Relaxed surfaces of La2Zn3Ga5 (P-4m2)

Miller indices refer to the conventional cell with roughly a = 4.3 Å, c = 10.7 Å. A slab's termination, or an adsorbate's site, needn't be the most stable one. Unless it was free, the lattice is the bulk crystal's, which may come from another functional.

A (112) slab (20 Ga, 8 La and 12 Zn atoms), relaxed in r2SCAN:
40
Lattice="6.0803 0 0 0 12.2203 0 0 0 24.8182" pbc="T T F"
Ga 1.503 0.257 7.945
Ga 1.544 6.39 7.984
Ga 5.854 4.602 8.32
La 4.572 1.518 8.434
Zn 3.248 4.599 8.382
Zn 5.874 10.704 8.429
La 4.556 7.609 8.467
Zn 3.213 10.712 8.45
Ga 1.533 2.706 8.622
Ga 1.502 8.799 8.779
Ga 4.586 5.123 10.584
Ga 4.562 11.241 10.565
Ga 2.924 3.149 10.91
Zn 0.138 3.152 10.912
Zn 0.081 9.268 10.944
Zn 2.942 9.266 10.933
La 1.525 0.124 11.152
La 1.512 6.23 11.208
Ga 4.579 1.293 11.658
Ga 4.553 7.388 11.717
Ga 1.513 9.489 13.101
Ga 1.539 3.364 13.16
La 4.552 10.647 13.61
La 4.565 4.533 13.667
Zn 3.178 1.505 13.906
Ga 5.965 1.508 13.908
Zn 3.122 7.609 13.874
Zn 5.982 7.612 13.885
Ga 1.546 11.755 14.234
Ga 1.522 5.637 14.253
Ga 4.542 8.078 16.039
Ga 4.573 1.951 16.196
Zn 0.207 0.058 16.436
La 1.532 3.139 16.385
Zn 0.173 6.165 16.368
Zn 2.834 6.173 16.389
La 1.516 9.269 16.351
Ga 2.814 0.055 16.498
Ga 4.584 10.487 16.835
Ga 4.544 4.4 16.873

A (103) slab (20 Ga, 8 La and 12 Zn atoms), relaxed in r2SCAN with the first 20 atoms held:
40
Lattice="4.2994 0 0 0 16.6952 0 0 0 25.1944" pbc="T T F"
Zn 2.15 5.026 10.55
Zn 0 13.374 10.55
Ga 2.15 2.458 10.811
Ga 0 10.839 10.851
La 0 0.015 11.224
La 2.15 8.376 11.24
Ga 2.15 14.248 11.614
Ga 0 5.933 11.653
Ga 0 3.365 11.915
Zn 2.15 11.713 11.915
Zn 2.15 1.704 13.28
Zn 0 10.052 13.28
Ga 2.15 15.832 13.541
Ga 0 7.517 13.581
La 2.15 5.054 13.97
La 0 13.389 13.954
Ga 2.15 10.926 14.343
Ga 0 2.611 14.383
Ga 0 0.044 14.645
Zn 2.15 8.391 14.645
Ga 2.15 5.757 8.039
Zn 2.15 8.356 8.092
Ga 0 14.101 8.102
Zn 0 16.656 8.144
La 0 3.486 8.589
La 2.15 11.819 8.605
Ga 2.15 1.106 8.657
Ga 0 9.464 8.693
Zn 2.15 15.184 9.031
Ga 0 6.818 9.091
Zn 0 6.616 16.147
Zn 2.15 15.017 16.075
Ga 2.15 12.393 16.438
Ga 0 4 16.53
La 2.15 1.652 16.598
La 0 9.991 16.595
Zn 2.15 5.168 17.041
Ga 2.15 7.713 17.099
Ga 0 13.487 17.182
Ga 0 16.031 17.241

A (111) slab (40 Ga, 16 La and 24 Zn atoms), relaxed in r2SCAN:
80
Lattice="6.0803 0 0 0 22.0552 0 0 0 27.3294" pbc="T T F"
Zn 3.3 21.977 8.075
Zn 5.81 21.969 8.072
Ga 4.592 17.41 8.211
La 1.516 18.793 8.484
Ga 1.54 6.965 8.557
Ga 4.544 19.878 8.67
La 4.551 8.227 8.875
Zn 0.236 15.849 9.124
Ga 2.798 15.837 9.076
Zn 3.255 5.28 9.222
Ga 5.847 5.263 9.153
Ga 1.495 9.349 9.208
Ga 1.511 1.009 9.355
Ga 4.558 11.694 9.758
La 4.569 2.356 9.876
Ga 1.543 3.534 9.882
Ga 4.585 14.185 9.902
La 1.538 12.862 9.979
Zn 2.975 21.121 10.547
Zn 0.04 21.118 10.551
Zn 3.052 10.15 11.007
Zn 6.043 10.155 11.025
Ga 1.545 16.913 11.141
Ga 4.589 6.057 11.38
La 4.553 18.132 11.405
Ga 1.515 19.348 11.686
La 1.511 7.278 11.795
Zn 3.182 15.178 12.043
Ga 4.546 8.432 12.136
Ga 5.955 15.181 12.053
Zn 0.159 4.292 12.161
Ga 2.896 4.298 12.159
Ga 4.547 0.11 12.317
La 1.521 1.312 12.647
Ga 1.516 11.121 12.76
Ga 4.577 2.553 13.047
La 4.56 12.337 12.996
Ga 1.535 13.608 13.207
Zn 3.069 20.372 13.41
Zn 6.036 20.373 13.403
Zn 0.029 9.358 13.92
Zn 2.996 9.357 13.926
Ga 4.575 16.123 14.123
Ga 1.537 5.122 14.283
La 1.52 17.394 14.334
Ga 4.556 18.609 14.569
La 4.562 6.363 14.682
Ga 1.507 7.565 15.012
Zn 3.199 3.383 15.168
Ga 5.936 3.377 15.17
Ga 1.506 21.298 15.194
Ga 2.915 14.549 15.277
Zn 0.142 14.552 15.286
La 4.552 0.397 15.535
Ga 4.555 10.383 15.643
Ga 1.549 1.618 15.949
La 1.513 11.598 15.924
Ga 4.585 12.818 16.188
Zn 0.012 19.58 16.322
Zn 3.003 19.576 16.305
Zn 3.08 8.612 16.778
Zn 6.016 8.609 16.782
Ga 4.583 4.141 17.448
Ga 1.545 15.546 17.427
La 4.579 16.868 17.35
La 1.529 5.319 17.453
Ga 1.518 18.037 17.571
Ga 4.551 6.666 17.974
Zn 0.215 2.395 18.108
Ga 4.536 20.381 18.121
Ga 2.807 2.412 18.177
Zn 3.277 13.881 18.205
Ga 5.838 13.893 18.253
La 1.511 21.504 18.454
Ga 1.504 9.853 18.659
Ga 4.58 0.71 18.772
La 4.557 10.937 18.845
Ga 1.552 12.32 19.118
Zn 0.259 7.753 19.254
Zn 2.769 7.761 19.258

A (110) slab (20 Ga, 8 La and 12 Zn atoms), relaxed in r2SCAN:
40
Lattice="6.0803 0 0 0 10.6002 0 0 0 27.8006" pbc="T T F"
Ga 4.573 6.677 8.049
La 1.523 7.905 7.974
Ga 4.557 9.168 8.022
Ga 2.799 5.239 9.186
Zn 0.208 5.28 9.259
Zn 0.195 10.508 9.264
Zn 2.831 10.512 9.277
Ga 4.568 3.84 10.414
Ga 4.554 1.301 10.546
La 1.524 2.613 10.764
Ga 1.556 6.682 11.046
Ga 1.514 9.168 11.042
La 4.555 7.933 11.052
Zn 3.145 0.003 12.349
Zn 5.964 0.001 12.346
Zn 3.202 5.242 12.322
Ga 5.936 5.253 12.319
Ga 1.533 3.912 13.711
Ga 1.514 1.361 13.752
La 4.56 2.623 13.76
La 1.52 7.977 14.041
Ga 4.554 9.239 14.048
Ga 4.573 6.688 14.09
Ga 2.895 5.347 15.482
Zn 0.162 5.358 15.479
Zn 0.105 10.598 15.452
Zn 2.924 10.599 15.454
La 1.515 2.667 16.749
Ga 4.554 1.433 16.759
Ga 4.596 3.918 16.755
La 4.564 7.987 17.037
Ga 1.514 9.3 17.254
Ga 1.528 6.76 17.387
Zn 3.235 0.092 18.536
Zn 5.871 0.088 18.523
Zn 3.248 5.32 18.542
Ga 5.839 5.361 18.615
Ga 1.517 1.432 19.779
La 4.563 2.695 19.827
Ga 1.533 3.923 19.752
